Relaxed structures from a DFT study of Fe (Im-3m); in tension along [100]

They can include metastable forms, forms that only their symmetry keeps from distorting, and reference structures, such as a clean host or a free molecule. Many lattices were held, and may come from another functional.

The crystal (Fe, net moment 2.1 μB), relaxed in PBEsol with its tensile strain held at 1% and its other strains free:
{"group": "I4/mmm", "cell": {"a": 2.778, "c": 2.816}, "sites": [["Fe", "2a", 0, 0, 0]]}

The crystal (Fe, net moment 2.1 μB), relaxed in PBEsol with its tensile strain held at 2.5% and its other strains free:
{"group": "I4/mmm", "cell": {"a": 2.764, "c": 2.858}, "sites": [["Fe", "2a", 0, 0, 0]]}

The crystal (Fe, net moment 2.1 μB), relaxed in PBEsol with its tensile strain held at 5% and its other strains free:
{"group": "I4/mmm", "cell": {"a": 2.741, "c": 2.927}, "sites": [["Fe", "2a", 0, 0, 0]]}

The crystal (Fe, net moment 2.2 μB), relaxed in PBEsol with its tensile strain held at 7.5% and its other strains free:
{"group": "I4/mmm", "cell": {"a": 2.719, "c": 2.997}, "sites": [["Fe", "2a", 0, 0, 0]]}

The crystal (Fe, net moment 2.2 μB), relaxed in PBEsol with its tensile strain held at 10% and its other strains free:
{"group": "I4/mmm", "cell": {"a": 2.697, "c": 3.067}, "sites": [["Fe", "2a", 0, 0, 0]]}

The crystal (Fe, net moment 2.2 μB), relaxed in PBEsol with its tensile strain held at 12.5% and its other strains free:
{"group": "I4/mmm", "cell": {"a": 2.674, "c": 3.137}, "sites": [["Fe", "2a", 0, 0, 0]]}

The crystal (Fe, net moment 2.2 μB), relaxed in PBEsol with its tensile strain held at 15% and its other strains free:
{"group": "I4/mmm", "cell": {"a": 2.652, "c": 3.206}, "sites": [["Fe", "2a", 0, 0, 0]]}

The crystal (Fe, net moment 2.2 μB), relaxed in PBEsol with its tensile strain held at 20% and its other strains free:
{"group": "I4/mmm", "cell": {"a": 2.606, "c": 3.346}, "sites": [["Fe", "2a", 0, 0, 0]]}

The crystal (Fe, net moment 2.3 μB), relaxed in PBEsol with its tensile strain held at 22.5% and its other strains free:
{"group": "I4/mmm", "cell": {"a": 2.585, "c": 3.415}, "sites": [["Fe", "2a", 0, 0, 0]]}

The crystal (Fe, net moment 2.2 μB), relaxed in PBEsol with its tensile strain held at 17.5% and its other strains free:
{"group": "I4/mmm", "cell": {"a": 2.629, "c": 3.276}, "sites": [["Fe", "2a", 0, 0, 0]]}

The crystal (Fe, net moment 2.2 μB), relaxed in PBEsol with its tensile strain held at 18.55% and its other strains free:
{"group": "I4/mmm", "cell": {"a": 2.62, "c": 3.305}, "sites": [["Fe", "2a", 0, 0, 0]]}

The crystal (Fe, net moment 2.2 μB), relaxed in PBEsol with its tensile strain held at 16.25% and its other strains free:
{"group": "I4/mmm", "cell": {"a": 2.641, "c": 3.241}, "sites": [["Fe", "2a", 0, 0, 0]]}

The crystal (Fe, net moment 2.6 μB), relaxed in r2SCAN with its tensile strain held at 1% and its other strains free:
{"group": "I4/mmm", "cell": {"a": 2.851, "c": 2.891}, "sites": [["Fe", "2a", 0, 0, 0]]}

The crystal (Fe, net moment 2.6 μB), relaxed in r2SCAN with its tensile strain held at 2.5% and its other strains free:
{"group": "I4/mmm", "cell": {"a": 2.835, "c": 2.934}, "sites": [["Fe", "2a", 0, 0, 0]]}

The crystal (Fe, net moment 2.7 μB), relaxed in r2SCAN with its tensile strain held at 5% and its other strains free:
{"group": "I4/mmm", "cell": {"a": 2.808, "c": 3.006}, "sites": [["Fe", "2a", 0, 0, 0]]}

The crystal (Fe, net moment 2.7 μB), relaxed in r2SCAN with its tensile strain held at 7.5% and its other strains free:
{"group": "I4/mmm", "cell": {"a": 2.783, "c": 3.077}, "sites": [["Fe", "2a", 0, 0, 0]]}

The crystal (Fe, net moment 2.7 μB), relaxed in r2SCAN with its tensile strain held at 10% and its other strains free:
{"group": "I4/mmm", "cell": {"a": 2.76, "c": 3.149}, "sites": [["Fe", "2a", 0, 0, 0]]}

The crystal (Fe, net moment 2.7 μB), relaxed in r2SCAN with its tensile strain held at 12.5% and its other strains free:
{"group": "I4/mmm", "cell": {"a": 2.737, "c": 3.22}, "sites": [["Fe", "2a", 0, 0, 0]]}

The crystal (Fe, net moment 2.8 μB), relaxed in r2SCAN with its tensile strain held at 17.5% and its other strains free:
{"group": "I4/mmm", "cell": {"a": 2.69, "c": 3.363}, "sites": [["Fe", "2a", 0, 0, 0]]}

The crystal (Fe, net moment 2.8 μB), relaxed in r2SCAN with its tensile strain held at 16.25% and its other strains free:
{"group": "I4/mmm", "cell": {"a": 2.702, "c": 3.328}, "sites": [["Fe", "2a", 0, 0, 0]]}

The crystal (Fe, net moment 2.7 μB), relaxed in r2SCAN with its tensile strain held at 15% and its other strains free:
{"group": "I4/mmm", "cell": {"a": 2.714, "c": 3.292}, "sites": [["Fe", "2a", 0, 0, 0]]}

The crystal (Fe, net moment 2.2 μB), relaxed in RPBE with its tensile strain held at 1% and its other strains free:
{"group": "I4/mmm", "cell": {"a": 2.851, "c": 2.889}, "sites": [["Fe", "2a", 0, 0, 0]]}

The crystal (Fe, net moment 2.2 μB), relaxed in RPBE with its tensile strain held at 2.5% and its other strains free:
{"group": "I4/mmm", "cell": {"a": 2.837, "c": 2.932}, "sites": [["Fe", "2a", 0, 0, 0]]}

The crystal (Fe, net moment 2.3 μB), relaxed in RPBE with its tensile strain held at 5% and its other strains free:
{"group": "I4/mmm", "cell": {"a": 2.814, "c": 3.004}, "sites": [["Fe", "2a", 0, 0, 0]]}

The crystal (Fe, net moment 2.3 μB), relaxed in RPBE with its tensile strain held at 7.5% and its other strains free:
{"group": "I4/mmm", "cell": {"a": 2.795, "c": 3.075}, "sites": [["Fe", "2a", 0, 0, 0]]}

The crystal (Fe, net moment 2.4 μB), relaxed in RPBE with its tensile strain held at 10% and its other strains free:
{"group": "I4/mmm", "cell": {"a": 2.78, "c": 3.147}, "sites": [["Fe", "2a", 0, 0, 0]]}

The crystal (Fe, net moment 2.5 μB), relaxed in RPBE with its tensile strain held at 12.5% and its other strains free:
{"group": "I4/mmm", "cell": {"a": 2.77, "c": 3.218}, "sites": [["Fe", "2a", 0, 0, 0]]}

The crystal (Fe, net moment 2.6 μB), relaxed in RPBE with its tensile strain held at 15% and its other strains free:
{"group": "I4/mmm", "cell": {"a": 2.751, "c": 3.29}, "sites": [["Fe", "2a", 0, 0, 0]]}

The crystal (Fe, net moment 2.5 μB), relaxed in RPBE with its tensile strain held at 11.25% and its other strains free:
{"group": "I4/mmm", "cell": {"a": 2.776, "c": 3.182}, "sites": [["Fe", "2a", 0, 0, 0]]}

The crystal (Fe, net moment 2.6 μB), relaxed in RPBE with its tensile strain held at 20% and its other strains free:
{"group": "I4/mmm", "cell": {"a": 2.707, "c": 3.433}, "sites": [["Fe", "2a", 0, 0, 0]]}

The crystal (Fe, net moment 2.6 μB), relaxed in RPBE with its tensile strain held at 17.5% and its other strains free:
{"group": "I4/mmm", "cell": {"a": 2.73, "c": 3.361}, "sites": [["Fe", "2a", 0, 0, 0]]}
